Relaxed structures: R-3c GaF3(01-12) on R-3c InBO3(10-11)

2 cells of GaF3(01-12) on 2 of InBO3(10-11), with [2-1-10] along [1-210]; the film is strained by +2.5% and +0.2% in the plane and +0.0% along its normal. The learned potential PET-MAD placed the film on the substrate, for up to three pairs of terminations. DFT then relaxed up to 6 Å on each side of the interface, with the rest of the substrate held and the rest of the film rigid, and the same atoms of each slab alone.

The interface (18 B, 72 F, 24 Ga, 18 In and 54 O atoms), relaxed in r2SCAN+rVV10:
186
Lattice="4.8395 0 0 0 10.667 0 0 0 53.76" pbc="T T F"
O 3.029 3.957 7.037
O 0.919 1.245 7.513
In 4.796 3.053 7.503
O 3.632 0.132 7.788
B 2.445 4.604 8.085
O 1.051 4.757 8.051
B 0.056 0.301 8.164
O 1.674 7.464 9.04
In 2.385 0.912 9.225
O 3.134 5.032 9.215
O 3.963 2.39 9.305
In 0.022 6.297 9.297
O 0.652 10.384 9.282
B 2.347 7.858 10.135
O 3.741 7.917 10.115
O 1.318 2.636 10.193
B 4.793 2.643 10.353
O 3.13 0.142 11.097
O 0.696 5.425 11.116
In 2.427 4.175 11.234
In 4.831 9.472 11.167
O 1.717 8.205 11.337
O 4.181 2.99 11.519
O 1.047 0.439 12.213
B 2.423 0.433 12.249
O 3.47 5.796 12.213
B 0.005 5.762 12.26
O 1.731 3.335 13.121
O 4.151 8.669 13.121
In 0 2.04 13.261
In 2.42 7.373 13.261
O 3.109 0.745 13.402
O 0.689 6.078 13.402
B 2.42 3.648 14.272
O 3.798 3.648 14.272
B 0 8.981 14.272
O 1.378 8.981 14.272
O 0.689 1.217 15.143
O 3.109 6.551 15.143
In 0 5.256 15.283
In 2.42 10.589 15.283
O 1.731 3.96 15.424
O 4.151 9.294 15.424
B 0 1.53 16.295
O 3.462 1.53 16.295
O 1.042 6.864 16.295
B 2.42 6.864 16.295
O 4.151 4.433 17.166
O 1.731 9.767 17.166
In 2.42 3.138 17.306
In 0 8.471 17.306
O 0.689 1.843 17.446
O 3.109 7.176 17.446
B 0 4.746 18.317
O 1.378 4.746 18.317
B 2.42 10.079 18.317
O 3.798 10.079 18.317
O 3.109 2.315 19.188
O 0.689 7.649 19.188
In 0 1.02 19.328
In 2.42 6.354 19.328
O 4.151 5.058 19.469
O 1.731 10.392 19.469
B 2.426 2.639 20.345
O 1.038 2.637 20.376
B 0.017 7.934 20.354
O 3.486 7.914 20.353
O 4.066 0.193 21.158
O 1.824 5.51 21.228
In 2.43 9.529 21.308
In 4.835 4.266 21.37
O 3.089 2.942 21.506
O 0.737 8.249 21.484
O 1.244 0.372 22.324
B 2.528 5.889 22.347
B 4.696 0.488 22.357
O 3.881 5.822 22.5
O 3.29 8.699 23.092
In 2.246 1.854 23.299
O 0.632 3.486 23.416
O 4.054 0.89 23.462
O 1.784 6.263 23.476
In 0.299 7.847 23.553
O 3.194 3.468 24.27
B 4.534 3.537 24.415
B 2.823 8.884 24.398
O 1.533 9.095 24.631
In 1.896 4.875 24.97
F 1.332 1.472 25.311
O 3.841 8.653 25.322
O 0.146 3.955 25.658
F 0.801 6.533 25.789
F 2.993 5.534 26.72
F 3.126 0.287 26.75
F 2.566 3.009 26.879
Ga 1.602 1.265 27.135
Ga 3.903 9.254 27.082
F 2.215 8.352 27.235
Ga 4.14 3.914 27.354
F 0.609 10.344 27.372
Ga 1.403 6.76 27.53
F 0.124 2.278 27.741
F 0.694 5.052 27.926
F 4.67 7.665 27.873
F 2.201 1.404 28.969
F 3.504 9.599 29
F 3.422 4.129 29.065
F 2.316 6.685 29.126
F 0.756 8.545 30.347
F 0.162 0.555 30.367
F 0.741 3.224 30.354
F 0.148 5.879 30.392
Ga 1.666 1.6 30.786
Ga 4.076 4.272 30.832
Ga 4.077 9.616 30.777
Ga 1.658 6.946 30.859
F 3.164 2.668 31.273
F 2.568 5.331 31.276
F 3.164 8.001 31.273
F 2.568 10.664 31.276
F 0.999 1.787 32.571
F 4.727 4.454 32.572
F 0.999 7.12 32.571
F 4.727 9.787 32.572
F 3.162 0.905 33.871
F 2.57 3.576 33.868
F 3.162 6.238 33.871
F 2.57 8.91 33.868
Ga 1.656 1.974 34.337
Ga 4.077 4.64 34.339
Ga 1.656 7.307 34.337
Ga 4.077 9.974 34.339
F 0.744 0.372 34.804
F 0.148 3.036 34.807
F 0.744 5.706 34.804
F 0.148 8.369 34.807
F 2.307 2.158 36.104
F 3.419 4.825 36.102
F 2.307 7.492 36.104
F 3.419 10.159 36.102
F 0.15 1.281 37.4
F 0.742 3.943 37.403
F 0.15 6.614 37.4
F 0.742 9.276 37.403
Ga 1.657 2.345 37.87
Ga 4.076 5.012 37.868
Ga 1.657 7.678 37.87
Ga 4.076 10.345 37.868
F 2.568 0.74 38.339
F 3.164 3.41 38.336
F 2.568 6.074 38.339
F 3.164 8.744 38.336
F 0.999 2.53 39.634
F 4.727 5.196 39.635
F 0.999 7.863 39.634
F 4.727 10.53 39.635
F 3.162 1.647 40.934
F 2.57 4.319 40.931
F 3.162 6.981 40.934
F 2.57 9.652 40.931
Ga 4.067 0.047 41.434
Ga 1.651 2.709 41.358
Ga 4.067 5.381 41.434
Ga 1.651 8.043 41.358
F 0.734 1.117 41.863
F 0.165 3.778 41.856
F 0.734 6.45 41.863
F 0.165 9.111 41.856
F 2.369 2.854 43.082
F 2.369 8.187 43.082
F 3.471 0.195 43.243
F 3.471 5.529 43.243
F 0.124 1.966 44.513
F 0.63 4.488 44.504
F 0.124 7.3 44.513
F 0.63 9.821 44.504
Ga 1.651 2.973 44.773
Ga 1.651 8.306 44.773
Ga 4.026 0.327 45.1
Ga 4.026 5.661 45.1
F 2.492 1.465 45.423
F 2.492 6.798 45.423
F 2.958 4.067 45.478
F 2.958 9.4 45.478
F 4.689 0.438 46.708
F 4.689 5.771 46.708

The strained slab of R-3c GaF3(01-12) alone (72 F and 24 Ga atoms), relaxed in r2SCAN+rVV10:
96
Lattice="4.8395 0 0 0 10.667 0 0 0 34.56" pbc="T T F"
F 1.051 1.228 6.675
F 1.053 6.56 6.675
F 2.785 2.93 7.903
F 2.785 8.264 7.903
F 3.251 0.2 7.957
F 3.25 5.533 7.959
Ga 1.716 1.337 8.283
Ga 1.716 6.671 8.283
Ga 4.091 4.025 8.608
Ga 4.091 9.358 8.608
F 0.274 2.511 8.879
F 0.779 5.031 8.869
F 0.273 7.845 8.88
F 0.779 10.365 8.87
F 2.27 1.47 10.142
F 2.271 6.803 10.143
F 3.372 4.145 10.299
F 3.371 9.48 10.299
F 0.17 0.546 11.52
F 0.739 3.219 11.528
F 0.168 5.881 11.519
F 0.738 8.552 11.528
Ga 1.676 1.615 11.951
Ga 4.091 4.289 12.022
Ga 1.676 6.949 11.951
Ga 4.091 9.623 12.021
F 3.172 2.681 12.45
F 3.172 8.015 12.45
F 2.576 0.011 12.453
F 2.576 5.344 12.453
F 1.008 1.8 13.747
F 4.736 4.467 13.749
F 1.008 7.134 13.747
F 4.736 9.8 13.749
F 3.171 0.918 15.048
F 2.579 3.59 15.045
F 3.171 6.252 15.048
F 2.579 8.923 15.045
Ga 1.665 1.987 15.513
Ga 4.085 4.654 15.515
Ga 1.665 7.321 15.513
Ga 4.085 9.987 15.515
F 0.753 0.386 15.981
F 0.157 3.049 15.984
F 0.753 5.719 15.981
F 0.157 8.382 15.984
F 2.316 2.172 17.28
F 3.428 4.838 17.279
F 2.316 7.505 17.28
F 3.428 10.172 17.279
F 0.159 1.294 18.576
F 0.751 3.956 18.579
F 0.159 6.628 18.576
F 0.751 9.29 18.579
Ga 1.666 2.358 19.047
Ga 4.085 5.025 19.045
Ga 1.666 7.692 19.047
Ga 4.085 10.358 19.045
F 2.576 0.754 19.515
F 3.172 3.424 19.513
F 2.576 6.087 19.515
F 3.172 8.757 19.513
F 1.008 2.543 20.81
F 4.736 5.21 20.812
F 1.008 7.877 20.81
F 4.736 10.543 20.812
F 3.171 1.661 22.111
F 2.579 4.332 22.108
F 3.171 6.994 22.111
F 2.579 9.666 22.108
Ga 1.66 2.723 22.535
Ga 1.66 8.056 22.535
Ga 4.076 0.06 22.611
Ga 4.076 5.394 22.611
F 0.743 1.13 23.04
F 0.174 3.791 23.033
F 0.743 6.463 23.04
F 0.174 9.125 23.033
F 2.378 2.867 24.259
F 2.378 8.201 24.259
F 3.479 0.208 24.419
F 3.479 5.542 24.419
F 0.133 1.979 25.69
F 0.638 4.501 25.68
F 0.133 7.313 25.69
F 0.638 9.835 25.68
Ga 1.66 2.986 25.95
Ga 1.66 8.32 25.95
Ga 4.035 0.341 26.277
Ga 4.035 5.674 26.277
F 2.501 1.478 26.6
F 2.501 6.811 26.6
F 2.967 4.08 26.655
F 2.967 9.413 26.655
F 4.698 0.451 27.885
F 4.698 5.785 27.885
